Relaxed structures from a DFT study of gaseous Sc(SH); name: (sulfanyl)scandium

They can include metastable forms and fragments. An ion may have rearranged or come apart. Learned potentials proposed many of the starting structures.

The neutral form of Sc(SH) (1 H, 1 S and 1 Sc atoms, singlet), relaxed in ωB97X-D3(BJ):
3
pbc="F F F"
Sc 0.51 -1.055 1.147
S -0.808 0.238 -0.318
H 0.298 0.817 -0.829

The cation of Sc(SH) (1 H, 1 S and 1 Sc atoms, charge +1, doublet), relaxed in ωB97X-D3(BJ):
3
pbc="F F F"
Sc 0.492 -1.066 1.168
S -0.772 0.226 -0.295
H 0.28 0.84 -0.873

The anion of Sc(SH) (1 H, 1 S and 1 Sc atoms, charge -1, doublet), relaxed in ωB97X-D3(BJ):
3
pbc="F F F"
Sc 0.53 -1.144 1.219
S -0.825 0.285 -0.371
H 0.295 0.859 -0.848
